Relaxed structures: Pm-3m SrTiO3(100) on Ima2 Ba2In2O5(100)

5 cells of SrTiO3(100) on 2 of Ba2In2O5(100), with [02-1] along [01-1]; the film is strained by −1.0% and −3.4% in the plane and +1.6% along its normal. The learned potential PET-MAD placed the film on the substrate, for up to three pairs of terminations. DFT then relaxed up to 6 Å on each side of the interface, with the rest of the substrate held and the rest of the film rigid, and the same atoms of each slab alone.

The interface (24 Ba, 24 In, 135 O, 25 Sr and 25 Ti atoms), relaxed in r2SCAN+rVV10:
233
Lattice="5.9602 6.109 0 -5.9602 6.109 0 0 0 60.48" pbc="T T F"
O -2.959 3.656 7.704
O 3.001 3.656 7.704
In -2.993 5.389 8.405
In 2.968 5.389 8.405
O -3.027 6.492 9.993
O 2.933 6.492 9.993
O -0.178 2.768 10.474
O -0.178 8.877 10.474
Ba -2.915 9.036 10.683
Ba 3.045 9.036 10.683
Ba -0.02 0.22 10.803
Ba -0.02 6.329 10.803
O -4.45 4.613 12.443
O 1.51 4.613 12.443
In -0.019 3.1 12.522
O -1.507 4.67 12.487
O 4.454 4.67 12.487
In -0.019 9.209 12.522
O 1.485 1.521 12.716
O 1.485 7.63 12.716
In -3.006 6.112 12.751
In 2.954 6.112 12.751
O -1.536 7.619 12.77
O 4.424 7.619 12.77
Ba -2.981 3.143 14.44
Ba 2.98 3.143 14.44
Ba 0 6.021 14.44
Ba 0 12.13 14.44
O -0.159 3.382 14.905
O -3.139 5.782 14.905
O 2.821 5.782 14.905
O -0.159 9.491 14.905
O -0.776 0.802 16.795
In 0.152 2.676 16.795
In -2.828 6.488 16.795
In 3.132 6.488 16.795
O -0.776 6.911 16.795
O -3.756 8.362 16.795
O 2.204 8.362 16.795
In 0.152 8.785 16.795
O -0.159 3.382 18.686
O -3.139 5.782 18.686
O 2.821 5.782 18.686
O -0.159 9.491 18.686
Ba -2.981 3.143 19.15
Ba 2.98 3.143 19.15
Ba 0 6.021 19.15
Ba 0 12.13 19.15
O 1.484 1.553 20.834
O -1.497 7.61 20.834
O 4.464 7.61 20.834
O 1.483 7.662 20.834
In -0.029 3.054 20.968
In -3.009 6.109 20.968
In 2.951 6.109 20.968
In -0.029 9.164 20.968
O -1.497 4.608 21.102
O 1.484 4.556 21.102
O 4.464 4.608 21.102
O 1.484 10.665 21.102
Ba -0.001 0.088 22.786
Ba 0 6.197 22.786
Ba -2.981 9.075 22.786
Ba 2.98 9.075 22.786
O -0.159 2.727 23.25
O -3.139 6.436 23.25
O 2.821 6.436 23.25
O -0.159 8.836 23.25
In 0.152 3.433 25.141
O -3.756 3.856 25.141
O 2.204 3.856 25.141
O -0.776 5.307 25.141
In -2.828 5.73 25.141
In 3.132 5.73 25.141
In 0.152 9.543 25.141
O -0.776 11.416 25.141
O -0.159 2.727 27.031
O -3.139 6.436 27.031
O 2.821 6.436 27.031
O -0.159 8.836 27.031
Ba -0.001 0.088 27.495
Ba 0 6.197 27.495
Ba -2.981 9.075 27.495
Ba 2.98 9.075 27.495
O 1.488 10.668 29.017
O -1.493 4.588 29.107
In 2.97 6.078 29.135
O 4.427 4.612 29.207
O 1.49 4.579 29.303
In -3.027 6.075 29.265
In -0.014 9.205 29.311
In -0.035 3.049 29.44
O -1.499 7.583 29.405
O 1.516 7.601 29.434
O 1.464 1.534 29.519
O 4.436 7.554 29.582
Ba -0.029 6.101 31.028
Ba 2.755 9.142 31.218
Ba -5.869 6.084 31.304
Ba -2.551 9.001 31.443
O 0.045 9.503 31.415
O -3.254 5.615 31.47
O -0.487 3.438 31.592
O 2.182 5.013 32.915
O 1.622 1.847 33.111
O -1.18 6.929 33.13
In 0.435 3.717 33.357
In -3.004 5.653 33.46
O 2.194 9.773 34.319
O -1.327 4.572 34.427
Ti 2.662 5.318 34.642
O -4.967 5.892 34.656
O 4.522 4.711 34.807
Ti -0.735 6.74 34.84
Ti 1.538 1.649 34.916
O 3.226 7.186 34.873
O -0.34 2.28 34.958
Ti -2.177 2.821 35.018
Ti 0.302 10.256 35.007
O 0.9 5.891 35.102
O 2.055 3.507 35.162
O -2.677 7 35.22
O -0.13 8.43 35.208
O -2.245 3.017 36.815
O 0.415 10.393 36.833
Sr 0.326 4.136 36.919
Sr 5.032 6.557 36.872
Sr -2.107 9.025 36.892
O 1.398 1.57 36.976
O 2.763 5.369 36.984
O -0.882 6.445 36.989
Sr 1.493 7.66 36.986
Sr -3.261 5.416 37.074
O -0.289 8.41 38.838
Ti 1.48 1.682 38.888
O -0.33 2.306 38.863
O 2.073 3.501 38.889
O 4.493 4.707 38.913
Ti 2.688 5.33 38.851
Ti -0.887 6.563 38.87
O -2.688 7.188 38.918
O 3.299 7.194 38.907
O 2.075 9.604 38.915
Ti -2.094 2.9 39
O -1.515 4.718 38.952
O -5.066 5.938 38.984
O 0.908 5.958 38.952
Ti 0.298 10.241 38.98
O 1.488 1.675 40.898
O -2.088 2.896 40.898
Sr 0.296 4.118 40.898
Sr -3.28 5.34 40.898
O 2.68 5.34 40.898
O -0.896 6.562 40.898
Sr 5.064 6.562 40.898
Sr 1.488 7.784 40.898
Sr -2.088 9.006 40.898
O 0.296 10.227 40.898
Ti 1.488 1.675 42.88
O -0.3 2.286 42.88
Ti -2.088 2.896 42.88
O 2.084 3.507 42.88
O -1.492 4.729 42.88
O 4.468 4.729 42.88
Ti 2.68 5.34 42.88
O -5.068 5.951 42.88
O 0.892 5.951 42.88
Ti -0.896 6.562 42.88
O -2.684 7.173 42.88
O 3.276 7.173 42.88
O -0.3 8.395 42.88
O 2.084 9.617 42.88
Ti 0.296 10.227 42.88
O 1.488 1.675 44.862
O -2.088 2.896 44.862
Sr 0.296 4.118 44.862
Sr -3.28 5.34 44.862
O 2.68 5.34 44.862
O -0.896 6.562 44.862
Sr 5.064 6.562 44.862
Sr 1.488 7.784 44.862
Sr -2.088 9.006 44.862
O 0.296 10.227 44.862
Ti 1.488 1.675 46.845
O -0.3 2.286 46.845
Ti -2.088 2.896 46.845
O 2.084 3.507 46.845
O -1.492 4.729 46.845
O 4.468 4.729 46.845
Ti 2.68 5.34 46.845
O -5.068 5.951 46.845
O 0.892 5.951 46.845
Ti -0.896 6.562 46.845
O -2.684 7.173 46.845
O 3.276 7.173 46.845
O -0.3 8.395 46.845
O 2.084 9.617 46.845
Ti 0.296 10.227 46.845
O 1.488 1.673 48.807
O -2.088 2.895 48.807
Sr 0.296 4.121 48.775
Sr -3.28 5.343 48.775
O 2.68 5.339 48.807
O -0.896 6.561 48.807
Sr 5.064 6.565 48.775
Sr 1.488 7.786 48.775
Sr -2.088 9.008 48.775
O 0.296 10.226 48.807
Ti 1.487 1.679 50.839
O -0.302 2.28 50.793
Ti -2.089 2.901 50.839
O 2.083 3.505 50.802
O -1.493 4.727 50.802
O 4.466 4.724 50.793
Ti 2.679 5.345 50.839
O -5.069 5.948 50.802
O 0.89 5.945 50.793
Ti -0.897 6.567 50.839
O -2.686 7.167 50.793
O 3.275 7.17 50.802
O -0.301 8.392 50.802
O 2.082 9.611 50.793
Ti 0.295 10.232 50.839
Sr 0.294 4.124 52.595
Sr -3.282 5.346 52.595
Sr 5.062 6.568 52.595
Sr 1.486 7.79 52.595
Sr -2.09 9.012 52.595
O 1.488 1.671 52.772
O -2.088 2.893 52.772
O 2.68 5.337 52.772
O -0.896 6.559 52.772
O 0.296 10.224 52.772

The strained slab of Pm-3m SrTiO3(100) alone (75 O, 25 Sr and 25 Ti atoms), relaxed in r2SCAN+rVV10:
125
Lattice="5.9602 6.109 0 -5.9602 6.109 0 0 0 32" pbc="T T F"
O -0.313 2.251 7.073
O 4.455 4.694 7.074
O 0.879 5.916 7.074
O -2.697 7.138 7.074
O 2.071 9.582 7.074
Ti 1.496 1.714 7.239
Ti -2.08 2.936 7.239
O 2.076 3.482 7.209
O -1.5 4.704 7.208
Ti 2.688 5.379 7.239
O -5.076 5.926 7.209
Ti -0.888 6.601 7.239
O 3.268 7.148 7.208
O -0.308 8.369 7.208
Ti 0.304 10.266 7.239
Sr 0.298 4.135 9.009
Sr -3.278 5.357 9.01
Sr 5.066 6.579 9.009
Sr 1.49 7.8 9.01
Sr -2.086 9.022 9.01
O 1.484 1.67 9.106
O -2.091 2.891 9.106
O 2.677 5.335 9.106
O -0.9 6.557 9.106
O 0.292 10.222 9.106
Ti 1.49 1.689 11.101
O -0.307 2.276 11.081
Ti -2.086 2.911 11.101
O 2.08 3.505 11.097
O -1.496 4.727 11.097
O 4.461 4.719 11.081
Ti 2.682 5.354 11.101
O -5.072 5.948 11.097
O 0.885 5.941 11.08
Ti -0.894 6.576 11.101
O -2.691 7.163 11.08
O 3.272 7.17 11.097
O -0.304 8.392 11.097
O 2.077 9.607 11.08
Ti 0.298 10.242 11.101
O 1.486 1.679 13.055
O -2.09 2.901 13.055
Sr 0.294 4.122 13.055
Sr -3.282 5.344 13.055
O 2.678 5.344 13.055
O -0.898 6.566 13.055
Sr 5.062 6.566 13.055
Sr 1.486 7.788 13.055
Sr -2.09 9.01 13.055
O 0.294 10.232 13.055
Ti 1.486 1.679 15.037
O -0.302 2.29 15.037
Ti -2.09 2.901 15.037
O 2.082 3.512 15.037
O -1.494 4.733 15.037
O 4.466 4.733 15.037
Ti 2.678 5.344 15.037
O -5.07 5.955 15.037
O 0.89 5.955 15.037
Ti -0.898 6.566 15.037
O -2.686 7.177 15.037
O 3.274 7.177 15.037
O -0.302 8.399 15.037
O 2.082 9.621 15.037
Ti 0.294 10.232 15.037
O 1.486 1.679 17.02
O -2.09 2.901 17.02
Sr 0.294 4.122 17.02
Sr -3.282 5.344 17.02
O 2.678 5.344 17.02
O -0.898 6.566 17.02
Sr 5.062 6.566 17.02
Sr 1.486 7.788 17.02
Sr -2.09 9.01 17.02
O 0.294 10.232 17.02
Ti 1.486 1.679 19.002
O -0.302 2.29 19.002
Ti -2.09 2.901 19.002
O 2.082 3.512 19.002
O -1.494 4.733 19.002
O 4.466 4.733 19.002
Ti 2.678 5.344 19.002
O -5.07 5.955 19.002
O 0.89 5.955 19.002
Ti -0.898 6.566 19.002
O -2.686 7.177 19.002
O 3.274 7.177 19.002
O -0.302 8.399 19.002
O 2.082 9.621 19.002
Ti 0.294 10.232 19.002
Sr 0.294 4.125 20.932
Sr -3.282 5.347 20.932
Sr 5.062 6.569 20.932
Sr 1.486 7.79 20.932
Sr -2.09 9.012 20.932
O 1.486 1.677 20.965
O -2.09 2.899 20.965
O 2.678 5.343 20.965
O -0.898 6.565 20.965
O 0.294 10.23 20.965
O -0.304 2.284 22.95
O 4.465 4.728 22.95
O 0.888 5.95 22.95
O -2.688 7.171 22.95
O 2.08 9.615 22.95
Ti 1.486 1.683 22.996
Ti -2.091 2.905 22.996
O 2.082 3.509 22.959
O -1.494 4.731 22.959
Ti 2.678 5.349 22.996
O -5.071 5.952 22.959
Ti -0.899 6.571 22.996
O 3.274 7.174 22.959
O -0.302 8.396 22.959
Ti 0.293 10.236 22.996
Sr 0.293 4.128 24.753
Sr -3.283 5.35 24.753
Sr 5.061 6.572 24.753
Sr 1.485 7.794 24.753
Sr -2.091 9.016 24.753
O 1.486 1.675 24.93
O -2.09 2.897 24.93
O 2.678 5.341 24.93
O -0.898 6.563 24.93
O 0.294 10.228 24.93

The interface (24 Ba, 24 In, 135 O, 25 Sr and 25 Ti atoms), relaxed in r2SCAN+rVV10:
233
Lattice="5.9602 6.109 0 -5.9602 6.109 0 0 0 60.48" pbc="T T F"
O -2.959 3.656 7.44
O 3.001 3.656 7.44
In -2.993 5.389 8.141
In 2.968 5.389 8.141
O -3.027 6.492 9.728
O 2.933 6.492 9.728
O -0.178 2.768 10.209
O -0.178 8.877 10.209
Ba -2.915 9.036 10.419
Ba 3.045 9.036 10.419
Ba -0.02 0.22 10.538
Ba -0.02 6.329 10.538
O -4.45 4.613 12.178
O 1.51 4.613 12.178
O -1.507 4.67 12.222
O 4.454 4.67 12.222
In -0.019 3.1 12.257
In -0.019 9.209 12.257
O 1.485 1.521 12.451
In -3.006 6.112 12.487
In 2.954 6.112 12.487
O -1.536 7.619 12.505
O 1.485 7.63 12.451
O 4.424 7.619 12.505
Ba -2.981 3.143 14.176
Ba 2.98 3.143 14.176
Ba 0 6.021 14.176
Ba 0 12.13 14.176
O -0.159 3.382 14.64
O -3.139 5.782 14.64
O 2.821 5.782 14.64
O -0.159 9.491 14.64
O -0.776 0.802 16.531
In 0.152 2.676 16.531
In -2.828 6.488 16.531
In 3.132 6.488 16.531
O -0.776 6.911 16.531
O -3.756 8.362 16.531
O 2.204 8.362 16.531
In 0.152 8.785 16.531
O -0.159 3.382 18.421
O -3.139 5.782 18.421
O 2.821 5.782 18.421
O -0.159 9.491 18.421
Ba -2.981 3.143 18.885
Ba 2.98 3.143 18.885
Ba 0 6.021 18.885
Ba 0 12.13 18.885
O 1.484 1.553 20.569
O -1.497 7.61 20.569
O 4.464 7.61 20.569
O 1.483 7.662 20.569
In -0.029 3.054 20.703
In -3.009 6.109 20.703
In 2.951 6.109 20.703
In -0.029 9.164 20.703
O -1.497 4.608 20.838
O 1.484 4.556 20.838
O 4.464 4.608 20.838
O 1.484 10.665 20.838
Ba -0.001 0.088 22.521
Ba 0 6.197 22.521
Ba -2.981 9.075 22.521
Ba 2.98 9.075 22.521
O -0.159 2.727 22.986
O -3.139 6.436 22.986
O 2.821 6.436 22.986
O -0.159 8.836 22.986
In 0.152 3.433 24.876
O -3.756 3.856 24.876
O 2.204 3.856 24.876
O -0.776 5.307 24.876
In -2.828 5.73 24.876
In 3.132 5.73 24.876
In 0.152 9.543 24.876
O -0.776 11.416 24.876
O -0.159 2.727 26.767
O -3.139 6.436 26.767
O 2.821 6.436 26.767
O -0.159 8.836 26.767
Ba -0.001 0.088 27.231
Ba 0 6.197 27.231
Ba -2.981 9.075 27.231
Ba 2.98 9.075 27.231
O 1.481 4.565 28.777
In -2.992 6.095 28.875
O -1.488 10.679 28.904
O -1.541 4.614 28.965
In 2.952 6.093 28.985
In -0.017 3.097 29.098
O -4.476 4.606 29.141
O 4.475 7.589 29.109
O -4.41 7.638 29.168
O -1.508 7.554 29.244
O 1.484 7.679 29.202
In -0.031 9.168 29.164
Ba 0.009 0.114 30.87
Ba 2.854 3.107 30.889
Ba -2.752 3.089 31.05
Ba 0.12 6.235 31.023
O 2.737 5.664 31.114
O 0.005 3.219 31.226
O -0.413 9.102 31.38
O -3.788 4.96 32.638
O 1.795 7.76 32.993
In 0.543 9.873 33.003
In 3.04 6.079 33.065
O 5.024 5.513 33.169
O 2.608 5.186 34.919
Sr -3.148 5.233 35.028
O 0.462 9.919 35.103
O -1.885 2.803 35.22
O -0.825 6.442 35.206
O -4.297 7.729 35.211
Sr 0.425 3.986 35.285
Sr 5.303 6.479 35.338
Sr 1.578 7.663 35.4
Sr -1.973 8.923 35.351
O -1.362 10.74 36.987
Ti -1.948 2.798 37.069
O 2.243 3.415 37.148
O -4.914 5.813 37.093
Ti -0.795 6.426 37.085
O 3.425 7.031 37.119
Ti -4.322 7.664 37.094
O -0.147 2.184 37.23
O -1.358 4.612 37.209
Ti 2.813 5.235 37.248
O 1.032 5.826 37.161
O -2.545 7.081 37.241
O -0.198 8.288 37.209
O 2.205 9.479 37.195
Ti 0.439 10.1 37.197
Sr -3.116 5.229 39.148
O 2.856 5.223 39.115
O 0.387 10.147 39.114
O -1.969 2.758 39.178
Sr 0.387 3.983 39.163
O -0.745 6.439 39.181
Sr 5.225 6.513 39.173
O -4.337 7.66 39.169
Sr 1.614 7.679 39.172
Sr -1.962 8.821 39.18
O -0.166 2.169 41.124
Ti -1.954 2.78 41.124
O 2.219 3.391 41.124
O -1.358 4.613 41.124
Ti 2.815 5.223 41.124
O -4.934 5.834 41.124
O 1.026 5.834 41.124
Ti -0.762 6.445 41.124
O -2.55 7.056 41.124
O 3.411 7.056 41.124
Ti -4.338 7.667 41.124
O -0.166 8.278 41.124
O 2.219 9.5 41.124
Ti 0.43 10.111 41.124
O -1.358 10.722 41.124
O -1.954 2.78 43.107
Sr 0.43 4.002 43.107
Sr -3.146 5.223 43.107
O 2.815 5.223 43.107
O -0.762 6.445 43.107
Sr 5.199 6.445 43.107
O -4.338 7.667 43.107
Sr 1.622 7.667 43.107
Sr -1.954 8.889 43.107
O 0.43 10.111 43.107
O -0.166 2.169 45.089
Ti -1.954 2.78 45.089
O 2.219 3.391 45.089
O -1.358 4.613 45.089
Ti 2.815 5.223 45.089
O -4.934 5.834 45.089
O 1.026 5.834 45.089
Ti -0.762 6.445 45.089
O -2.55 7.056 45.089
O 3.411 7.056 45.089
Ti -4.338 7.667 45.089
O -0.166 8.278 45.089
O 2.219 9.5 45.089
Ti 0.43 10.111 45.089
O -1.358 10.722 45.089
O -1.954 2.78 47.071
Sr 0.43 4.002 47.071
Sr -3.146 5.223 47.071
O 2.815 5.223 47.071
O -0.762 6.445 47.071
Sr 5.199 6.445 47.071
O -4.338 7.667 47.071
Sr 1.622 7.667 47.071
Sr -1.954 8.889 47.071
O 0.43 10.111 47.071
O -0.16 2.175 49.048
Ti -1.962 2.776 49.02
O 2.227 3.393 49.033
O -1.349 4.615 49.033
Ti 2.807 5.219 49.02
O -4.925 5.837 49.033
O 1.032 5.841 49.048
Ti -0.77 6.441 49.02
O -2.544 7.063 49.048
O 3.419 7.059 49.033
Ti -4.346 7.663 49.02
O -0.157 8.28 49.033
O 2.224 9.506 49.048
Ti 0.423 10.106 49.02
O -1.352 10.728 49.048
O -1.951 2.78 51.013
O 2.817 5.224 51.013
O -0.759 6.446 51.013
O -4.335 7.668 51.013
O 0.433 10.111 51.013
Sr 0.428 4.002 51.099
Sr -3.148 5.224 51.099
Sr 5.196 6.446 51.099
Sr 1.62 7.668 51.099
Sr -1.956 8.889 51.099
Ti -1.957 2.782 52.877
O 2.226 3.389 52.92
O -1.351 4.611 52.92
Ti 2.811 5.225 52.877
O -4.927 5.833 52.92
Ti -0.765 6.447 52.877
O 3.418 7.054 52.92
Ti -4.341 7.669 52.877
O -0.158 8.276 52.92
Ti 0.427 10.113 52.877
O -0.161 2.167 53.058
O 1.031 5.832 53.058
O -2.545 7.054 53.058
O 2.223 9.498 53.058
O -1.353 10.719 53.058

The strained slab of Pm-3m SrTiO3(100) alone (75 O, 25 Sr and 25 Ti atoms), relaxed in r2SCAN+rVV10:
125
Lattice="5.9602 6.109 0 -5.9602 6.109 0 0 0 32" pbc="T T F"
O -1.939 2.796 7.063
O 2.829 5.239 7.063
O -0.747 6.461 7.063
O -4.324 7.683 7.063
O 0.445 10.127 7.063
Sr 0.443 4.019 7.243
Sr -3.133 5.241 7.243
Sr 5.211 6.463 7.243
Sr 1.635 7.685 7.243
Sr -1.941 8.907 7.243
O -0.152 2.185 9.046
Ti -1.941 2.797 9.001
O 2.233 3.407 9.039
O -1.343 4.629 9.039
Ti 2.827 5.24 9.001
O -4.92 5.85 9.039
O 1.04 5.85 9.046
Ti -0.749 6.462 9.001
O -2.536 7.072 9.046
O 3.425 7.072 9.039
Ti -4.325 7.684 9.001
O -0.151 8.294 9.039
O 2.232 9.516 9.046
Ti 0.443 10.128 9.001
O -1.344 10.738 9.046
O -1.94 2.796 11.026
O 2.828 5.24 11.026
O -0.748 6.462 11.026
O -4.324 7.683 11.026
O 0.444 10.127 11.026
Sr 0.444 4.019 11.061
Sr -3.132 5.24 11.061
Sr 5.212 6.462 11.061
Sr 1.636 7.684 11.061
Sr -1.94 8.906 11.061
O -0.152 2.186 12.996
Ti -1.94 2.796 12.996
O 2.232 3.407 12.996
O -1.344 4.629 12.996
Ti 2.829 5.24 12.996
O -4.92 5.851 12.996
O 1.04 5.851 12.996
Ti -0.748 6.462 12.996
O -2.536 7.073 12.996
O 3.425 7.073 12.996
Ti -4.324 7.684 12.996
O -0.152 8.294 12.996
O 2.232 9.516 12.996
Ti 0.444 10.127 12.996
O -1.344 10.738 12.996
O -1.94 2.796 14.979
Sr 0.444 4.018 14.979
Sr -3.132 5.24 14.979
O 2.829 5.24 14.979
O -0.748 6.462 14.979
Sr 5.213 6.462 14.979
O -4.324 7.684 14.979
Sr 1.636 7.684 14.979
Sr -1.94 8.905 14.979
O 0.444 10.127 14.979
O -0.152 2.186 16.961
Ti -1.94 2.796 16.961
O 2.232 3.407 16.961
O -1.344 4.629 16.961
Ti 2.829 5.24 16.961
O -4.92 5.851 16.961
O 1.04 5.851 16.961
Ti -0.748 6.462 16.961
O -2.536 7.073 16.961
O 3.425 7.073 16.961
Ti -4.324 7.684 16.961
O -0.152 8.294 16.961
O 2.232 9.516 16.961
Ti 0.444 10.127 16.961
O -1.344 10.738 16.961
O -1.94 2.796 18.943
Sr 0.444 4.018 18.943
Sr -3.132 5.24 18.943
O 2.829 5.24 18.943
O -0.748 6.462 18.943
Sr 5.213 6.462 18.943
O -4.324 7.684 18.943
Sr 1.636 7.684 18.943
Sr -1.94 8.905 18.943
O 0.444 10.127 18.943
O -0.146 2.192 20.921
Ti -1.948 2.792 20.892
O 2.241 3.41 20.905
O -1.335 4.631 20.905
Ti 2.821 5.236 20.892
O -4.911 5.853 20.905
O 1.046 5.857 20.921
Ti -0.756 6.458 20.892
O -2.53 7.079 20.921
O 3.433 7.075 20.905
Ti -4.332 7.679 20.892
O -0.143 8.297 20.905
O 2.238 9.523 20.921
Ti 0.436 10.123 20.892
O -1.338 10.745 20.921
O -1.937 2.797 22.886
O 2.831 5.24 22.886
O -0.745 6.462 22.886
O -4.322 7.684 22.886
O 0.447 10.128 22.886
Sr 0.442 4.019 22.971
Sr -3.135 5.24 22.971
Sr 5.21 6.462 22.971
Sr 1.634 7.684 22.971
Sr -1.942 8.906 22.971
Ti -1.944 2.798 24.749
Ti 2.825 5.242 24.749
Ti -0.751 6.464 24.749
Ti -4.327 7.685 24.749
Ti 0.441 10.129 24.749
O 2.24 3.406 24.792
O -1.337 4.627 24.792
O -4.913 5.849 24.792
O 3.432 7.071 24.792
O -0.145 8.293 24.792
O -0.147 2.183 24.93
O 1.045 5.849 24.93
O -2.531 7.07 24.93
O 2.237 9.514 24.93
O -1.339 10.736 24.93
